Relaxed structures: amorphous B68Y32 oxide

A learned potential made each cell by melting and quenching, and DFT then relaxed it at 0 K.

A cell of the glass, with its volume free (B27O60Y13), relaxed in r2SCAN+rVV10:
100
Lattice="10.6923 0 0 0 10.6923 0 0 0 10.6923" pbc="T T T"
O 5.584 0.855 0.088
B 0.867 4.985 0.208
O 4.125 7.231 0.483
O 1.456 6.171 0.573
O 8.835 6.141 0.68
O 3.559 9.628 0.706
Y 9.196 3.853 0.905
B 4.472 3.766 0.998
O 0.835 3.862 0.98
O 9.787 8.896 1.347
B 5.504 1.339 1.378
O 4.717 2.487 1.53
Y 2.252 2.294 1.591
O 3.4 4.319 1.566
O 0.41 1.007 1.666
B 2.904 9.663 1.929
Y 2.976 6.404 2.224
O 9.009 1.976 2.325
O 2.18 8.602 2.371
O 6.02 0.84 2.513
O 7.131 4.23 2.466
B 10.149 1.295 2.595
B 9.26 8.703 2.561
O 3.001 0.107 2.726
O 9.811 4.701 3.031
O 8.132 9.319 3.012
O 7.027 6.588 3.115
B 0.215 5.258 3.274
B 7.237 5.253 3.333
B 5.819 7.223 3.363
O 4.675 6.592 3.495
O 10.062 8.061 3.517
O 5.886 8.639 3.513
O 1.288 5.827 3.61
Y 7.232 2.383 3.707
O 1.713 2.794 3.697
O 10.37 0.683 3.832
B 7.048 9.378 3.804
Y 1.176 9.553 4.165
Y 4.65 10.601 4.344
O 7.55 4.842 4.678
B 1.377 3.319 4.784
B 9.982 7.577 4.842
O 6.856 10.254 4.832
B 9.524 0.709 4.956
O 5.491 1.954 5.086
O 3.159 9.038 5.054
O 8.659 1.715 5.23
O 8.982 6.708 5.181
B 8.42 5.518 5.504
O 0.286 8.025 5.617
O 9.562 10.289 5.702
O 3.31 1.645 5.763
O 0.996 3.826 5.866
O 1.422 0.233 6.05
B 4.587 2.142 6.077
B 3.337 9.213 6.4
B 2.322 1.062 6.574
O 8.786 4.926 6.697
O 4.297 10.085 6.813
Y 7.683 0.179 6.894
O 4.9 2.636 7.305
O 7.274 3.028 7.256
B 8.479 3.697 7.269
O 2.407 8.654 7.318
B 5.974 3.56 7.505
Y 0.057 9.463 7.461
O 8.503 8.944 7.684
Y 0.764 4.915 7.813
B 2.044 7.38 7.784
O 9.572 3.194 7.91
O 5.75 4.781 7.888
O 2.853 6.307 7.857
O 2.379 1.222 7.959
O 6.48 7.694 8.071
O 9.474 0.805 8.24
O 0.718 7.232 8.174
B 7.728 8.034 8.353
O 6.368 0.307 8.699
O 1.983 3.48 8.72
B 9.623 2.059 8.763
Y 4.893 6.505 8.925
Y 4.157 0.128 9.026
B 2.355 2.251 8.987
O 4.212 8.7 9.374
O 8.419 7.433 9.48
O 0.364 9.449 9.609
O 10.649 5.088 9.85
B 6.7 0.325 10.04
O 9.859 2.25 10.068
O 2.816 1.709 10.156
O 6.73 5.911 10.264
O 7.419 3.599 10.367
B 6.493 4.52 10.443
B 7.98 6.486 10.411
Y 10.577 7.472 10.408
O 5.122 4.337 10.636
O 7.758 10.549 10.636
Y 9.843 0.099 10.688
B 3.953 8.467 10.689

A cell of the glass, with its volume free (B27O60Y13), relaxed in r2SCAN+rVV10:
100
Lattice="10.5681 0 0 0 10.5681 0 0 0 10.5681" pbc="T T T"
Y 7.671 9.072 0.004
O 5.573 8.358 0.054
B 4.413 9.07 0.053
O 8.768 3.379 0.192
O 3.77 4.293 0.219
Y 8.331 5.558 0.344
B 1.513 1.817 0.55
O 1.699 5.524 0.477
B 4.763 5.459 0.46
O 6.072 4.939 0.888
O 9.84 8.873 1.012
B 2.892 5.007 1.136
O 3.899 9.624 1.175
B 0.776 5.886 1.503
O 3.923 5.997 1.569
O 8.024 7.473 1.586
O 7.307 10.459 1.609
O 1.23 2.374 1.789
O 10.23 5.182 1.763
B 9.176 8.015 1.987
Y 9.515 3.083 2.191
B 6.377 4.43 2.159
O 1.207 6.963 2.256
B 4.567 9.992 2.301
O 2.482 4.327 2.399
O 7.731 4.522 2.448
O 4.399 0.731 2.668
B 7.585 0.391 2.784
B 1.939 3.095 2.851
O 8.438 1.397 3.137
O 5.534 4.014 3.114
O 5.243 9.102 3.087
B 0.601 7.762 3.219
O 9.768 7.86 3.187
B 3.516 1.046 3.648
O 2.907 2.297 3.602
Y 3.932 5.304 3.777
O 0.883 3.335 3.927
O 5.914 6.433 4.012
O 7.02 10.4 4.026
O 1.305 8.415 4.112
B 6.136 9.361 4.092
O 9.285 3.741 4.55
B 10.558 4.21 4.571
O 3.206 0.285 4.728
Y 7.455 5.008 4.698
B 5.3 7.364 4.763
O 3.987 7.24 5.049
O 0.409 5.357 5.185
O 6.111 8.49 5.165
Y 8.265 1.282 5.399
O 10.45 1.032 5.681
Y 2.078 1.929 5.745
O 3.157 4.099 5.683
O 6.798 3.133 5.759
Y 2.435 8.642 5.843
O 8.904 6.396 5.928
B 10.281 6.332 5.979
O 6.301 5.785 6.64
O 8.19 9.993 6.664
B 0.19 0.329 6.793
O 0.51 7.111 6.766
B 3.258 4.516 6.942
O 1.477 10.429 6.9
B 7.243 3.157 7.052
O 4.123 9.691 7.122
Y 7.489 7.779 7.173
O 8.376 2.491 7.325
B 4.567 0.396 7.411
B 5.769 4.849 7.414
O 5.936 0.592 7.581
O 3.678 1.427 7.607
O 1.083 2.564 7.747
O 4.43 4.59 7.658
O 2.168 4.703 7.796
O 2.97 7.755 7.853
O 10.042 0.252 7.989
B 1.029 3.89 8.037
B 8.698 10.11 7.981
O 6.548 3.854 8.055
B 4.091 8.575 8.156
O 5.401 7.972 8.256
O 8.749 8.859 8.638
O 0.003 4.493 8.654
B 6.543 0.835 8.823
Y 1.29 6.625 8.818
O 7.868 0.44 8.993
Y 1.809 0.013 9.128
Y 9.589 2.377 9.121
Y 4.352 2.778 9.395
O 7.152 6.936 9.442
O 3.756 9.335 9.449
B 5.74 7.24 9.51
O 5.853 1.367 9.835
O 4.845 6.206 9.836
O 0.977 8.713 9.859
O 10.065 6.935 10.203
O 0.435 1.256 10.466
O 2.71 1.707 10.463
B 10.482 8.196 10.524

A cell of the glass, with its volume free (B27O60Y13), relaxed in r2SCAN+rVV10:
100
Lattice="10.5644 0 0 0 10.5644 0 0 0 10.5644" pbc="T T T"
Y 3.698 9.796 0.026
O 3.87 7.528 0.135
B 6.599 4.354 0.224
O 4.975 0.985 0.382
O 1.044 1.557 0.424
O 7.918 4.701 0.38
O 9.341 2.356 0.502
O 2.473 4.41 0.456
O 10.497 8.908 0.462
B 0.17 2.524 0.571
O 7.868 0.509 0.668
O 7.628 8.104 0.758
B 1.281 4.763 1.033
O 0.326 3.778 1.224
O 5.748 4.541 1.276
O 1.019 6.007 1.431
Y 9.531 7.09 1.507
O 5.666 9.202 1.661
B 6.814 8.501 1.772
O 2.518 9.656 1.839
Y 0.388 0.089 1.926
Y 2.657 7.259 2.204
Y 6.11 0.794 2.319
B 6.153 4.172 2.539
O 6.876 3.023 2.706
Y 9.094 3.419 2.673
O 3.594 5.567 3.037
O 7.34 8.183 3.07
O 10.017 1.633 3.219
O 8.883 5.677 3.213
O 9.521 9.184 3.208
B 2.764 10.038 3.247
O 0.687 7.667 3.335
O 7.568 0.021 3.516
O 4.18 0.047 3.555
O 5.88 4.991 3.617
O 1.657 0.158 3.749
B 8.084 9.357 3.755
B 4.592 5.573 3.903
B 10.536 8.58 3.964
O 3.188 8.709 3.957
B 4.374 9.388 4.249
B 9.381 5.509 4.51
O 10.234 4.413 4.603
Y 6.789 7.049 4.946
O 4.647 6.225 5.09
O 5.327 9.018 5.103
Y 10.549 1.026 5.193
O 8.086 8.929 5.163
O 0.127 9.159 5.238
O 1.278 2.829 5.616
O 8.899 6.222 5.563
O 3.659 2.308 5.789
B 0.02 3.759 5.912
B 2.571 3.095 6.002
O 9.552 2.842 6.237
B 7.988 9.827 6.23
O 8.655 0.435 6.269
O 5.776 1.349 6.319
B 4.99 2.461 6.308
B 0.876 8.968 6.349
O 2.72 4.259 6.709
O 5.505 3.636 6.79
O 1.082 7.703 6.796
O 0.388 4.777 6.9
O 6.464 6.473 7.031
O 1.335 10.095 6.993
Y 4.441 5.609 7.183
Y 5.065 9.918 7.163
O 3.473 7.911 7.282
O 7.195 9.4 7.253
B 2.299 7.296 7.366
Y 7.781 2.265 7.46
B 1.636 4.742 7.595
Y 9.607 6.456 7.798
O 2.166 6.086 8.004
B 2.04 10.06 8.223
B 6.647 6.77 8.339
O 3.261 10.56 8.376
O 8.565 4.447 8.575
O 9.89 8.673 8.717
O 1.584 4.001 8.846
O 7.777 7.251 8.803
O 6.199 0.697 8.88
O 8.78 1.094 9.113
O 4.432 2.254 9.088
O 3.92 4.498 9.225
O 5.517 6.497 9.176
B 4.841 3.5 9.313
O 5.34 8.821 9.342
O 1.515 9.449 9.365
Y 7.699 9.467 9.469
O 6.167 3.74 9.642
B 5.286 1.295 9.65
B 2.609 4.263 9.685
B 0.201 8.986 9.681
B 8.77 4.958 9.806
B 4.889 7.582 9.793
O 9.723 5.906 10.057
B 8.625 1.302 10.439

A cell of the glass, with its volume free (B28O60Y12), relaxed in r2SCAN+rVV10:
100
Lattice="10.3025 0 0 0 10.3025 0 0 0 10.3025" pbc="T T T"
B 6.051 0.502 0.341
O 1.415 3.64 0.28
O 7.145 5.051 0.366
B 0.637 7.675 0.418
O 5.007 1.22 0.816
Y 2.715 1.778 0.844
B 4.874 7.386 0.766
O 9.348 3.634 0.858
O 3.996 8.479 0.911
O 6.855 10.065 1.141
O 4.516 6.168 1.157
B 0.437 3.392 1.327
Y 2.249 5.506 1.295
O 0.586 1.838 1.563
O 3.746 3.689 1.643
O 0.344 7.066 1.662
O 9.626 10.196 2.127
Y 8.55 6.071 2.204
B 10.015 1.193 2.373
O 5.92 3.742 2.419
O 0.72 4.147 2.479
B 4.582 3.833 2.706
O 8.327 8.29 2.94
B 8.678 9.612 2.935
Y 5.664 0.394 2.973
O 3.256 0.938 2.959
B 7.093 3.421 3.134
B 0.79 7.027 3.246
O 8.12 4.215 3.334
O 2.122 6.438 3.31
O 9.512 1.899 3.428
O 3.885 9.063 3.477
O 7.08 2.127 3.586
O 0.826 8.436 3.631
O 6.075 8.561 3.622
B 3.036 10.164 3.715
O 7.957 0.09 3.806
O 10.084 6.237 3.866
O 4.126 4.105 3.977
O 7.137 6.503 4.009
B 7.349 7.879 4.005
B 8.296 1.461 4.111
B 4.848 8.331 4.174
Y 10.091 4.142 4.562
B 1.464 8.762 4.754
O 2.16 10.019 4.798
B 4.815 3.857 5.209
O 5.055 0.216 5.278
Y 2.873 5.894 5.292
O 4.609 7.612 5.296
O 7.773 8.254 5.412
O 8.576 1.779 5.501
O 5.168 2.58 5.456
O 1.714 7.926 5.8
O 9.487 9.912 5.922
B 4.882 1.351 5.969
O 1.568 4.285 5.986
O 4.972 4.934 5.98
B 9.448 0.96 6.168
B 8.748 8.781 6.225
O 8.69 5.068 6.253
Y 6.739 6.351 6.293
Y 3.628 9.163 6.707
O 0.019 1.535 7.074
O 4.256 1.186 7.201
O 9.029 8.141 7.406
O 2.928 6.654 7.476
B 9.003 5.246 7.559
O 6.395 8.044 7.902
O 1.799 9.531 7.885
Y 0.802 7.501 8.004
O 10.25 5.405 8.095
B 4.285 2.179 8.243
Y 1.456 3.694 8.211
O 5.335 2.969 8.419
O 7.845 5.37 8.386
B 3.653 5.953 8.388
B 9.977 1.402 8.47
O 8.691 0.656 8.64
O 4.993 6.261 8.607
B 5.458 7.655 8.848
O 4.229 8.653 8.859
O 3.126 2.238 8.968
O 9.749 2.789 8.956
B 1.651 10.214 9.028
O 3.169 4.92 9.117
B 7.593 1.268 9.204
O 6.464 0.489 9.27
O 0.757 0.893 9.281
Y 8.017 8.748 9.466
B 7.857 5.732 9.757
O 7.68 2.408 9.962
O 10.259 8.605 9.992
B 3.593 9.01 10.034
B 8.941 3.002 10.052
O 1.715 7.095 10.063
O 2.593 9.981 10.078
Y 5.247 4.236 10.169
O 8.589 6.768 10.205
O 5.973 7.678 10.236

A cell of the glass, with its volume free (B27O60Y13), relaxed in r2SCAN+rVV10:
100
Lattice="10.3464 0 0 0 10.3464 0 0 0 10.3464" pbc="T T T"
Y 6.514 0.206 0.042
O 6.366 7.935 0.113
B 1.456 4.002 0.335
O 8.992 4.549 0.284
O 1.852 5.358 0.388
O 2.729 9.721 0.412
O 7.491 2.066 0.49
O 8.363 6.88 0.646
B 10.075 9.403 0.694
B 9.145 5.768 0.845
O 8.799 10.06 0.896
B 1.219 6.285 1.187
Y 9.404 2.231 1.379
O 1.174 3.268 1.393
O 4.44 8.241 1.359
B 3.372 9.096 1.441
O 5.063 3.108 1.526
O 5.707 5.35 1.624
O 1.915 7.338 1.63
O 5.058 0.687 1.672
O 10.294 6.076 1.656
O 0.393 9.279 1.884
B 4.591 1.913 2.042
B 4.785 4.423 1.993
B 8.345 10.136 2.257
Y 6.769 7.218 2.42
B 1.4 8.528 2.466
O 7.245 9.423 2.59
O 3.654 4.683 2.676
O 2.764 9.199 2.701
O 8.947 0.67 3.083
O 3.709 1.896 3.078
O 8.035 5.503 3.09
B 8.279 4.185 3.338
O 9.592 3.772 3.358
Y 1.962 3.144 3.461
O 7.248 3.278 3.466
Y 3.376 6.733 3.476
O 0.993 7.911 3.7
Y 4.603 0.033 3.94
Y 10.027 6.072 4.104
O 5.259 7.672 4.119
O 6.432 1.243 4.345
O 1.73 5.207 4.339
O 1.177 1.354 4.391
O 8.33 7.74 4.441
B 6.746 2.538 4.502
Y 8.066 10.025 4.971
B 1.352 8.278 5.069
O 2.783 8.206 5.21
B 0.856 0.605 5.411
O 3.008 3.519 5.422
B 7.873 6.894 5.454
B 5.656 7.958 5.547
O 6.021 9.409 5.529
O 0.834 9.568 5.514
B 2.491 4.951 5.599
O 3.586 5.939 5.684
O 6.578 3.149 5.754
O 3.92 1.261 5.863
O 8.661 5.827 5.868
O 0.654 7.264 5.898
O 6.676 7.07 6.033
B 3.527 2.52 6.241
B 3.377 7.323 6.271
O 8.52 2.008 6.389
O 0.357 1.116 6.647
O 4.609 7.925 6.596
B 7.468 2.943 6.768
O 1.63 5.091 6.751
B 9.78 2.076 6.94
B 1.214 6.457 7.033
O 8.827 9.247 6.992
O 2.469 7.233 7.41
Y 4.856 10.102 7.381
O 3.589 2.937 7.557
O 10.14 3.102 7.781
Y 0.607 8.912 7.837
O 7.453 3.564 7.948
Y 8.763 5.458 8.028
B 7.929 8.977 7.997
O 0.351 6.548 8.154
O 2.672 9.93 8.333
O 6.932 9.867 8.287
B 4.454 2.689 8.627
Y 3.142 5.385 8.693
O 8.128 7.805 8.715
O 5.124 1.536 8.852
B 0.414 2.724 8.993
O 7.01 5.876 9.261
O 1.449 3.618 9.357
O 4.562 3.827 9.383
O 4.605 9.206 9.481
B 3.255 9.628 9.5
O 4.251 6.813 9.721
O 10.305 1.769 9.763
B 7.374 7.122 9.789
O 0.106 9.025 9.85
Y 6.601 3.936 10.204
B 4.9 7.882 10.258

A cell of the glass, with its volume free (B27O60Y13), relaxed in r2SCAN+rVV10:
100
Lattice="10.5481 0 0 0 10.5481 0 0 0 10.5481" pbc="T T T"
Y 9.168 4.47 0.024
O 4.889 9.173 0.117
O 8.692 6.802 0.231
Y 6.974 8.265 0.17
O 8.96 2.168 0.468
O 6.73 3.766 0.536
B 9.824 7.546 0.464
O 4.545 0.92 0.714
O 2.984 7.811 0.835
B 4.284 8.055 0.796
O 0.775 4.201 0.897
Y 5.136 5.037 0.912
O 3.416 3.699 1.038
O 5.301 7.215 1.217
Y 1.45 9.293 1.195
O 7.404 0.971 1.712
B 8.5 1.825 1.688
O 10.163 8.029 1.679
B 3.864 0.839 1.902
B 1.155 4.442 2.145
O 7.497 9.175 2.12
B 3.075 3.079 2.183
O 3.144 10.35 2.341
O 9.15 4.718 2.38
B 7.142 10.443 2.626
O 3.791 2.01 2.717
O 8.927 2.346 2.871
O 1.938 3.509 2.879
O 0.755 5.553 2.878
O 0.21 10.368 2.945
B 9.96 5.705 3.084
O 5.778 0.05 3.337
B 9.178 3.608 3.253
O 4.619 5.301 3.369
Y 9.239 8.783 3.576
O 6.857 4.588 3.853
O 9.378 6.568 3.93
O 3.108 7.061 3.922
O 1.602 8.825 3.91
B 1.168 10.198 3.879
O 7.857 0.018 4.019
B 5.899 5.503 4.011
B 3.565 5.825 4.15
O 9.689 3.862 4.483
B 2.715 8.229 4.489
B 6.571 10.487 4.501
O 1.674 0.59 4.722
Y 3.891 0.563 4.819
O 6.074 6.606 4.796
O 3.024 5.024 5.115
Y 0.956 2.774 5.257
O 3.236 2.665 5.397
Y 8.142 5.37 5.453
O 3.422 8.84 5.493
B 3.688 3.905 5.618
O 8.203 8.348 5.748
O 6.006 10.267 5.685
O 10.141 9.685 5.755
O 4.834 4.168 6.32
Y 5.98 8.067 6.425
B 8.963 9.264 6.358
O 10.352 1.435 6.541
B 0.235 0.15 6.58
O 7.024 3.595 6.712
B 5.71 3.297 6.91
O 3.848 0.431 7.094
O 1.141 3.951 7.136
O 9.271 4.011 7.117
O 7.145 6.299 7.238
O 8.702 9.941 7.551
O 0.956 10.287 7.647
B 10.49 3.788 7.745
Y 2.715 8.979 7.735
O 5.309 2.293 7.754
B 8.037 3.509 7.787
B 4.665 1.058 7.935
O 1.384 7.392 8.046
O 4.402 7.365 7.969
B 7.01 5.741 8.434
O 6.836 8.725 8.44
O 8.037 2.289 8.468
B 7.777 9.659 8.553
O 7.715 4.625 8.795
B 4.659 6.38 8.857
Y 9.856 1.08 8.971
O 10.456 3.235 9.021
B 0.605 6.979 9.044
O 5.132 0.445 9.101
O 2.503 2.009 9.339
O 0.277 5.697 9.336
O 6.05 6.218 9.361
O 3.854 5.473 9.457
Y 2.011 4.125 9.555
O 7.999 10.302 9.75
B 2.088 0.857 9.835
O 2.945 10.227 9.832
O 0.133 7.976 9.984
Y 6.692 1.828 10.194
B 4.351 10.435 10.214
O 0.899 0.557 10.459
